Relaxed surfaces of CoCu2Sb2Ga (I212121)

Miller indices refer to the conventional cell with roughly a = 5.8 Å, b = 5.8 Å, c = 11.7 Å. A slab's termination, or an adsorbate's site, needn't be the most stable one. Unless it was free, the lattice is the bulk crystal's, which may come from another functional.

A (112) slab (6 Co, 12 Cu, 6 Ga and 12 Sb atoms), relaxed in RPBE with the first 12 atoms held:
36
Lattice="7.3675 0 0 0.1403 8.6068 0 0 0 23.1441" pbc="T T F"
Sb 6.889 5.465 10.632
Sb 3.112 3.201 10.711
Sb 3.174 7.518 10.723
Sb 6.694 0.95 10.801
Co 4.199 1.038 11.527
Cu 0.565 3.189 11.538
Cu 4.429 5.339 11.642
Co 0.794 7.49 11.652
Ga 1.842 0.971 12.425
Cu 5.641 7.533 12.414
Cu 5.498 3.107 12.512
Ga 1.859 5.366 12.501
Sb 5.731 7.524 7.151
Sb 1.888 1.308 7.281
Sb 5.636 3.355 7.251
Sb 1.788 5.304 7.414
Cu 3.171 7.611 7.983
Cu 6.758 1.083 8.115
Co 6.76 5.459 8.15
Co 3.23 3.32 8.201
Ga 4.362 5.453 8.784
Ga 4.28 1.125 8.917
Cu 0.644 3.222 8.884
Cu 0.759 7.574 8.973
Sb 4.339 1.008 14.19
Sb 0.53 3.151 14.21
Sb 0.601 7.397 14.248
Sb 4.364 5.234 14.398
Co 1.804 5.257 14.856
Cu 1.714 0.96 15.069
Co 5.549 3.104 15.077
Cu 3.032 3.088 15.249
Cu 3.126 7.431 15.158
Cu 5.612 7.446 15.282
Ga 6.895 5.102 16.087
Ga 6.624 1.156 16.182

A (112) slab with H added as an adsorbate (6 Co, 12 Cu, 6 Ga, 1 H and 12 Sb atoms), relaxed in RPBE with the first 24 atoms held:
37
Lattice="7.3675 0 0 0.1403 8.6068 0 0 0 23.1441" pbc="T T F"
Sb 5.731 7.524 5.901
Sb 1.888 1.308 6.031
Sb 5.636 3.355 6.001
Sb 1.788 5.304 6.164
Cu 3.171 7.611 6.733
Cu 6.758 1.083 6.865
Co 6.76 5.459 6.9
Co 3.23 3.32 6.951
Ga 4.362 5.453 7.534
Cu 0.644 3.222 7.634
Ga 4.28 1.125 7.667
Cu 0.759 7.574 7.723
Sb 6.889 5.465 9.382
Sb 3.112 3.201 9.461
Sb 3.174 7.518 9.473
Sb 6.694 0.95 9.551
Co 4.199 1.038 10.277
Cu 0.565 3.189 10.288
Cu 4.429 5.339 10.392
Co 0.794 7.49 10.402
Ga 1.842 0.971 11.175
Cu 5.641 7.533 11.164
Cu 5.498 3.107 11.262
Ga 1.859 5.366 11.251
Sb 4.371 0.987 12.902
Sb 0.569 3.146 13.007
Sb 0.631 7.404 12.988
Sb 4.383 5.239 13.09
Co 1.835 5.263 13.602
Cu 1.772 0.967 13.791
Co 5.533 3.091 13.939
Cu 3.16 7.429 13.897
Cu 5.648 7.432 14.041
Cu 3.076 3.106 14.191
Ga 6.889 5.13 14.831
Ga 6.626 1.112 14.947
H 4.556 3.027 15.166

A (112) slab with H added as an adsorbate (6 Co, 12 Cu, 6 Ga, 1 H and 12 Sb atoms), relaxed in RPBE with the first 24 atoms held:
37
Lattice="7.3675 0 0 0.1403 8.6068 0 0 0 23.1441" pbc="T T F"
Sb 5.731 7.524 5.901
Sb 1.888 1.308 6.031
Sb 5.636 3.355 6.001
Sb 1.788 5.304 6.164
Cu 3.171 7.611 6.733
Cu 6.758 1.083 6.865
Co 6.76 5.459 6.9
Co 3.23 3.32 6.951
Ga 4.362 5.453 7.534
Cu 0.644 3.222 7.634
Ga 4.28 1.125 7.667
Cu 0.759 7.574 7.723
Sb 6.889 5.465 9.382
Sb 3.112 3.201 9.461
Sb 3.174 7.518 9.473
Sb 6.694 0.95 9.551
Co 4.199 1.038 10.277
Cu 0.565 3.189 10.288
Cu 4.429 5.339 10.392
Co 0.794 7.49 10.402
Ga 1.842 0.971 11.175
Cu 5.641 7.533 11.164
Cu 5.498 3.107 11.262
Ga 1.859 5.366 11.251
Sb 4.349 0.98 12.938
Sb 0.524 3.154 12.975
Sb 0.618 7.392 12.957
Sb 4.368 5.182 13.138
Co 1.802 5.244 13.612
Cu 1.719 0.946 13.82
Co 5.558 3.042 13.913
Cu 3.145 7.408 13.878
Cu 3.027 3.065 14.021
Cu 5.632 7.376 14.039
Ga 6.642 1.078 14.941
Ga 6.929 5.163 14.925
H 5.902 3.461 15.364

A (013) slab (6 Co, 12 Cu, 6 Ga and 12 Sb atoms), relaxed in RPBE with the first 22 atoms held:
36
Lattice="6.0012 0 0 3.0006 11.02 0 0 0 23.7702" pbc="T T F"
Ga 5.259 2.083 5.873
Sb 1.633 4.029 6.196
Sb 1.492 0.296 7.01
Co 3.15 2.257 6.968
Cu 5.832 8.95 7.416
Cu 4.21 0.093 7.488
Ga 7.486 7.004 7.523
Sb 4.29 6.765 7.745
Cu 6.097 4.871 8.228
Co 2.915 4.645 8.471
Cu 1.353 2.581 8.724
Sb 4.685 2.675 8.824
Co 6.001 0.427 9.238
Ga 4.436 9.398 9.567
Sb 7.512 9.398 9.567
Co 3.001 7.349 9.896
Sb 1.5 5.309 10.485
Cu 4.501 5.256 10.451
Cu 3.001 3.125 10.748
Sb 1.49 0.969 11.241
Ga 4.566 0.969 11.241
Cu 6.001 9.834 11.735
Sb 4.498 7.632 12.012
Cu 7.471 7.706 12.006
Co 6.051 5.624 12.467
Sb 4.491 3.657 12.919
Ga 1.373 3.574 12.997
Co 5.966 1.549 13.235
Cu 2.001 0.041 13.782
Sb 7.62 10.402 13.806
Cu 2.931 8.165 14.059
Cu 3.83 1.732 14.735
Ga 4.386 6.144 14.721
Sb 7.22 6.222 14.684
Cu 2.817 4.105 15.018
Sb 1.3 1.968 15.469

A (013) slab with H added as an adsorbate (6 Co, 12 Cu, 6 Ga, 1 H and 12 Sb atoms), relaxed in RPBE with the first 23 atoms held:
37
Lattice="6.0012 0 0 3.0006 11.02 0 0 0 23.7702" pbc="T T F"
Sb 1.301 1.978 5.805
Cu 2.821 4.117 6.26
Cu 3.829 1.741 6.539
Ga 4.396 6.155 6.564
Sb 7.233 6.238 6.593
Cu 2.957 8.189 7.201
Cu 1.997 0.042 7.486
Sb 7.619 10.409 7.463
Co 5.966 1.555 8.038
Ga 1.374 3.581 8.276
Sb 4.494 3.664 8.355
Co 6.05 5.637 8.805
Cu 7.502 7.703 9.238
Sb 4.501 7.65 9.272
Cu 6.001 9.834 9.535
Sb 1.49 0.969 10.029
Ga 4.566 0.969 10.029
Cu 3.001 3.125 10.522
Sb 1.5 5.309 10.785
Cu 4.501 5.256 10.819
Co 3.001 7.349 11.374
Ga 4.436 9.398 11.703
Sb 7.512 9.398 11.703
Co 6.063 0.409 12.056
Sb 4.671 2.619 12.472
Cu 1.386 2.567 12.606
Co 2.924 4.646 12.799
Cu 6.057 4.835 13.003
Sb 4.3 6.773 13.524
Cu 4.163 0.126 13.71
Ga 7.485 6.973 13.692
Cu 5.854 8.945 13.861
Sb 1.512 0.298 14.288
Co 3.155 2.313 14.445
Sb 1.631 4.108 15.089
Ga 5.342 2.084 15.397
H 3.15 2.099 15.941

A (013) slab with H added as an adsorbate (6 Co, 12 Cu, 6 Ga, 1 H and 12 Sb atoms), relaxed in RPBE with the first 22 atoms held:
37
Lattice="6.0012 0 0 3.0006 11.02 0 0 0 23.7702" pbc="T T F"
Ga 5.259 2.083 5.873
Sb 1.633 4.029 6.196
Sb 1.492 0.296 7.01
Co 3.15 2.257 6.968
Cu 5.832 8.95 7.416
Cu 4.21 0.093 7.488
Ga 7.486 7.004 7.523
Sb 4.29 6.765 7.745
Cu 6.097 4.871 8.228
Co 2.915 4.645 8.471
Cu 1.353 2.581 8.724
Sb 4.685 2.675 8.824
Co 6.001 0.427 9.238
Ga 4.436 9.398 9.567
Sb 7.512 9.398 9.567
Co 3.001 7.349 9.896
Sb 1.5 5.309 10.485
Cu 4.501 5.256 10.451
Cu 3.001 3.125 10.748
Sb 1.49 0.969 11.241
Ga 4.566 0.969 11.241
Cu 6.001 9.834 11.735
Sb 4.512 7.63 11.949
Cu 7.708 7.727 12.211
Co 6.083 5.695 12.495
Sb 4.534 3.677 12.871
Ga 1.396 3.594 12.986
Co 5.971 1.567 13.208
Sb 7.587 10.436 13.763
Cu 4.614 10.647 13.957
Cu 3.265 8.397 14.226
Sb 7.429 6.357 14.638
Cu 3.815 1.735 14.679
Ga 4.54 6.141 14.663
H 4.48 9.284 14.907
Cu 2.864 4.124 14.966
Sb 1.331 1.937 15.398

A (013) slab with H added as an adsorbate (6 Co, 12 Cu, 6 Ga, 1 H and 12 Sb atoms), relaxed in RPBE with the first 23 atoms held:
37
Lattice="6.0012 0 0 3.0006 11.02 0 0 0 23.7702" pbc="T T F"
Sb 1.301 1.978 5.805
Cu 2.821 4.117 6.26
Cu 3.829 1.741 6.539
Ga 4.396 6.155 6.564
Sb 7.233 6.238 6.593
Cu 2.957 8.189 7.201
Cu 1.997 0.042 7.486
Sb 7.619 10.409 7.463
Co 5.966 1.555 8.038
Ga 1.374 3.581 8.276
Sb 4.494 3.664 8.355
Co 6.05 5.637 8.805
Cu 7.502 7.703 9.238
Sb 4.501 7.65 9.272
Cu 6.001 9.834 9.535
Sb 1.49 0.969 10.029
Ga 4.566 0.969 10.029
Cu 3.001 3.125 10.522
Sb 1.5 5.309 10.785
Cu 4.501 5.256 10.819
Co 3.001 7.349 11.374
Ga 4.436 9.398 11.703
Sb 7.512 9.398 11.703
Co 6.037 0.399 12.024
Sb 4.674 2.592 12.483
Cu 1.408 2.531 12.617
Co 2.929 4.589 12.763
Cu 6.152 4.813 13.025
Sb 4.339 6.73 13.456
Cu 4.229 0.137 13.827
Cu 5.846 8.967 13.838
Ga 7.54 7.065 13.988
Sb 1.476 0.273 14.207
Co 3.168 2.315 14.465
H 3.987 1.237 15.242
Sb 1.774 4.32 15.178
Ga 5.037 3.487 15.288

A (013) slab (6 Co, 12 Cu, 6 Ga and 12 Sb atoms), relaxed in RPBE with the first 23 atoms held:
36
Lattice="6.0012 0 0 3.0006 11.02 0 0 0 23.7702" pbc="T T F"
Sb 1.301 1.978 5.805
Cu 2.821 4.117 6.26
Cu 3.829 1.741 6.539
Ga 4.396 6.155 6.564
Sb 7.233 6.238 6.593
Cu 2.957 8.189 7.201
Cu 1.997 0.042 7.486
Sb 7.619 10.409 7.463
Co 5.966 1.555 8.038
Ga 1.374 3.581 8.276
Sb 4.494 3.664 8.355
Co 6.05 5.637 8.805
Cu 7.502 7.703 9.238
Sb 4.501 7.65 9.272
Cu 6.001 9.834 9.535
Sb 1.49 0.969 10.029
Ga 4.566 0.969 10.029
Cu 3.001 3.125 10.522
Sb 1.5 5.309 10.785
Cu 4.501 5.256 10.819
Co 3.001 7.349 11.374
Ga 4.436 9.398 11.703
Sb 7.512 9.398 11.703
Co 6.061 0.416 12.059
Sb 4.699 2.672 12.424
Cu 1.374 2.58 12.557
Co 2.908 4.661 12.801
Cu 6.111 4.856 13.055
Sb 4.312 6.769 13.501
Cu 4.245 0.102 13.783
Ga 7.504 6.998 13.793
Cu 5.862 8.951 13.856
Sb 1.536 0.301 14.27
Co 3.185 2.272 14.305
Sb 1.67 4.042 15.096
Ga 5.308 2.121 15.376
